Relaxed structures: I4/mmm WSi2(110) on C2/c LaNbO4(010)

5 cells of WSi2(110) on 3 of LaNbO4(010), with [3-3-1] along [102]; the film is strained by +2.4% and −4.5% in the plane and +1.1% along its normal. The learned potential PET-MAD placed the film on the substrate, for up to three pairs of terminations. DFT then relaxed up to 6 Å on each side of the interface, with the rest of the substrate held and the rest of the film rigid, and the same atoms of each slab alone.

The interface (24 La, 24 Nb, 96 O, 60 Si and 30 W atoms), relaxed in r2SCAN+rVV10:
234
Lattice="5.6009 5.5417 0 -9.977 5.5417 0 0 0 50.4" pbc="T T F"
O -5.12 4.471 7.519
O 0.072 4.471 7.519
O -7.044 6.632 7.518
O -1.852 6.632 7.518
O 3.341 6.632 7.518
O -4.712 10.012 7.519
La -3.693 2.777 8.4
La 1.5 2.777 8.4
La -3.284 8.318 8.4
Nb -6.085 5.549 8.628
Nb -0.892 5.549 8.628
Nb 4.3 5.549 8.628
O -0.052 1.27 9.423
O -7.325 4.278 9.422
O -2.132 4.278 9.422
O 3.06 4.278 9.422
O -4.836 6.812 9.423
O 0.356 6.812 9.423
O -4.649 4.208 10.233
O 0.544 4.208 10.233
O -7.513 6.88 10.233
O -2.321 6.88 10.233
O 2.872 6.88 10.233
O -4.241 9.75 10.233
Nb -8.679 5.544 10.991
Nb -3.486 5.544 10.991
Nb 1.706 5.544 10.991
La -1.093 2.775 11.319
La -5.877 8.316 11.319
La -0.684 8.316 11.319
O 0.113 0.822 12.16
O -7.498 4.721 12.162
O -2.306 4.721 12.162
O 2.887 4.721 12.162
O -4.671 6.364 12.16
O 0.521 6.364 12.16
O -2.514 1.942 13.201
O -4.867 3.599 13.201
O 0.325 3.599 13.201
O -7.298 7.484 13.201
O -2.105 7.484 13.201
O -4.459 9.141 13.201
La -6.082 5.542 14.067
La -0.89 5.542 14.067
La 4.303 5.542 14.067
Nb -3.69 2.771 14.367
Nb 1.502 2.771 14.367
Nb -3.282 8.312 14.367
O 0.368 1.461 15.184
O -2.556 4.08 15.184
O 2.637 4.08 15.184
O -4.417 7.003 15.184
O 0.776 7.003 15.184
O -2.147 9.622 15.184
O -2.229 1.461 15.925
O -5.152 4.08 15.925
O 0.041 4.08 15.925
O -7.013 7.003 15.925
O -1.82 7.003 15.925
O -4.744 9.622 15.925
Nb -1.094 2.771 16.742
Nb -5.878 8.312 16.742
Nb -0.686 8.312 16.742
La -8.679 5.542 17.043
La -3.486 5.542 17.043
La 1.706 5.542 17.043
O 0.083 1.942 17.909
O -2.271 3.599 17.909
O 2.922 3.599 17.909
O -4.702 7.484 17.909
O 0.491 7.484 17.909
O -1.863 9.141 17.909
O -4.906 4.713 18.934
O 0.287 4.713 18.934
O -7.259 6.37 18.934
O -2.067 6.37 18.934
O 3.126 6.37 18.934
O -4.497 10.255 18.934
La -3.69 2.771 19.8
La 1.502 2.771 19.8
La -3.282 8.312 19.8
Nb -6.082 5.542 20.101
Nb -0.89 5.542 20.101
Nb 4.303 5.542 20.101
O -0.164 1.31 20.918
O -7.217 4.232 20.918
O -2.025 4.232 20.918
O 3.168 4.232 20.918
O -4.948 6.851 20.918
O 0.245 6.851 20.918
O -4.621 4.232 21.659
O 0.572 4.232 21.659
O -7.544 6.851 21.659
O -2.352 6.851 21.659
O 2.841 6.851 21.659
O -4.213 9.774 21.659
Nb -8.679 5.542 22.476
Nb -3.486 5.542 22.476
Nb 1.706 5.542 22.476
La -1.094 2.771 22.776
La -5.878 8.312 22.776
La -0.686 8.312 22.776
O 0.121 0.829 23.643
O -7.502 4.713 23.643
O -2.309 4.713 23.643
O 2.883 4.713 23.643
O -4.663 6.37 23.643
O 0.53 6.37 23.643
O -2.521 1.954 24.648
O -4.831 3.62 24.645
O -4.408 9.143 24.612
O 0.334 3.584 24.704
O -7.321 7.493 24.688
O -2.11 7.469 24.668
La -0.893 5.534 25.536
La -6.072 5.557 25.506
La 4.31 5.559 25.512
Nb -3.657 2.809 25.841
Nb -3.274 8.337 25.832
Nb 1.482 2.74 25.896
O 0.668 7.093 26.623
O -1.959 9.528 26.643
O 0.285 1.451 26.661
O 2.762 4.024 26.671
O -2.457 4.067 26.654
O -4.54 7.115 26.676
O -4.463 9.626 27.215
O -2.382 1.507 27.326
O -5.016 4.204 27.303
O 0.194 3.995 27.424
O -7.174 7.039 27.404
O -1.924 6.954 27.389
Nb -5.839 8.395 27.934
Nb -0.619 8.333 27.953
Nb -1.121 2.736 28.149
La 1.689 5.555 28.5
La -8.629 5.465 28.557
La -3.542 5.605 28.578
O 3.667 4.276 29.195
O 0.695 7.704 29.235
O -0.27 1.583 29.354
O -2.111 3.754 29.354
O -5.198 7.47 29.378
O -1.561 9.001 29.372
Si 3.791 4.468 30.954
Si 0.932 7.782 30.998
W 0.052 0.92 31.471
Si 1.948 2.753 31.5
W -2.746 4.09 31.479
Si -5.184 4.81 31.474
Si -7.502 5.689 31.539
Si -0.911 6.035 31.473
Si -3.207 6.675 31.534
W -5.623 7.408 31.464
W -1.507 8.621 31.5
Si -3.912 9.447 31.514
Si -2.414 1.496 31.551
Si -0.338 3.489 31.609
W 1.446 5.25 31.637
Si -1.091 1.182 33.738
Si -3.975 4.496 33.726
Si -4.486 7.112 33.743
Si -6.818 7.868 33.733
Si -0.243 8.214 33.702
W -3.463 1.959 33.82
W 0.776 3.028 33.822
Si -1.617 3.782 33.769
Si 2.638 4.897 33.779
W -6.339 5.266 33.772
Si 0.281 5.655 33.78
Si -8.719 6.021 33.758
W -2.107 6.357 33.78
Si -2.606 8.954 33.754
W -4.967 9.704 33.806
Si -2.292 1.578 36.039
W -1.421 8.588 36.044
Si -3.796 9.333 36.034
W 0.086 0.836 36.058
Si 1.952 2.682 36.063
Si -0.411 3.417 36.062
W -2.786 4.166 36.054
Si 3.825 4.528 36.072
Si -5.161 4.896 36.052
W 1.452 5.264 36.06
Si -7.518 5.632 36.057
Si -0.922 6.01 36.066
Si -3.285 6.741 36.054
W -5.654 7.479 36.051
Si 0.948 7.853 36.061
Si -1.091 1.202 38.333
W -3.468 1.942 38.333
W 0.767 3.051 38.333
Si -1.608 3.792 38.334
Si -3.961 4.527 38.333
Si 2.627 4.901 38.334
W -6.339 5.267 38.333
Si 0.274 5.635 38.333
Si -8.715 6.009 38.334
W -2.103 6.376 38.333
Si -4.479 7.117 38.334
Si -6.832 7.852 38.333
Si -0.243 8.226 38.334
Si -2.596 8.96 38.333
W -4.974 9.701 38.333
W 0.085 0.836 40.56
Si -2.286 1.576 40.63
Si 1.95 2.684 40.63
Si -0.413 3.423 40.63
W -2.785 4.162 40.56
Si 3.822 4.531 40.63
Si -5.156 4.901 40.63
W 1.45 5.27 40.56
Si -7.52 5.639 40.63
Si -0.92 6.009 40.63
Si -3.284 6.748 40.63
W -5.656 7.486 40.56
Si 0.952 7.856 40.63
W -1.42 8.595 40.56
Si -3.791 9.334 40.63
W -3.468 1.944 42.781
W 0.768 3.052 42.781
W -6.339 5.269 42.781
W -2.103 6.377 42.781
W -4.974 9.702 42.781
Si -1.054 1.192 42.949
Si -1.648 3.809 42.946
Si -3.925 4.517 42.949
Si 2.587 4.918 42.946
Si 0.311 5.625 42.949
Si -8.755 6.026 42.946
Si -4.519 7.134 42.946
Si -6.795 7.842 42.949
Si -0.283 8.242 42.946
Si -2.559 8.95 42.949

The strained slab of I4/mmm WSi2(110) alone (60 Si and 30 W atoms), relaxed in r2SCAN+rVV10:
90
Lattice="5.6009 5.5417 0 -9.977 5.5417 0 0 0 25.6" pbc="T T F"
Si -2.32 1.593 7.04
Si 1.916 2.701 7.04
Si -0.33 3.422 7.04
Si 3.905 4.53 7.04
Si -5.191 4.918 7.04
Si -7.437 5.639 7.04
Si -0.955 6.026 7.04
Si -3.201 6.747 7.04
Si 1.035 7.855 7.04
Si -3.825 9.351 7.04
W 0.11 0.845 7.181
W -2.76 4.17 7.181
W 1.475 5.278 7.181
W -5.631 7.495 7.181
W -1.395 8.603 7.181
Si -1.062 1.212 9.352
W -3.443 1.953 9.4
W 0.793 3.061 9.4
Si -1.587 3.802 9.351
Si -3.933 4.537 9.352
Si 2.649 4.91 9.351
W -6.313 5.278 9.4
Si 0.303 5.645 9.352
Si -8.693 6.019 9.351
W -2.078 6.386 9.4
Si -4.458 7.127 9.351
Si -6.804 7.862 9.352
Si -0.222 8.236 9.351
Si -2.568 8.97 9.352
W -4.948 9.711 9.4
W 0.111 0.844 11.657
Si -2.262 1.584 11.655
Si 1.974 2.693 11.655
Si -0.386 3.429 11.655
W -2.759 4.169 11.657
Si 3.849 4.537 11.655
Si -5.133 4.909 11.655
W 1.476 5.277 11.657
Si -7.493 5.646 11.655
Si -0.897 6.018 11.655
Si -3.257 6.754 11.655
W -5.63 7.494 11.657
Si 0.979 7.862 11.655
W -1.394 8.602 11.657
Si -3.767 9.343 11.655
Si -1.064 1.211 13.934
W -3.442 1.952 13.933
W 0.794 3.06 13.933
Si -1.582 3.802 13.935
Si -3.935 4.536 13.934
Si 2.654 4.91 13.935
W -6.312 5.277 13.933
Si 0.301 5.644 13.934
Si -8.688 6.019 13.935
W -2.076 6.385 13.933
Si -4.452 7.127 13.935
Si -6.805 7.861 13.934
Si -0.217 8.235 13.935
Si -2.57 8.969 13.934
W -4.947 9.71 13.933
W 0.112 0.846 16.161
Si -2.259 1.585 16.23
Si 1.977 2.694 16.23
Si -0.387 3.432 16.231
W -2.759 4.171 16.161
Si 3.849 4.54 16.231
Si -5.13 4.91 16.23
W 1.477 5.279 16.161
Si -7.493 5.649 16.231
Si -0.894 6.019 16.23
Si -3.257 6.757 16.231
W -5.629 7.496 16.161
Si 0.978 7.865 16.231
W -1.394 8.604 16.161
Si -3.764 9.344 16.23
W -3.442 1.953 18.381
W 0.794 3.062 18.381
W -6.312 5.278 18.381
W -2.076 6.386 18.381
W -4.947 9.712 18.381
Si -1.027 1.202 18.55
Si -1.621 3.818 18.547
Si -3.898 4.527 18.55
Si 2.614 4.927 18.547
Si 0.338 5.635 18.55
Si -8.728 6.035 18.547
Si -4.492 7.144 18.547
Si -6.769 7.851 18.55
Si -0.256 8.252 18.547
Si -2.533 8.96 18.55
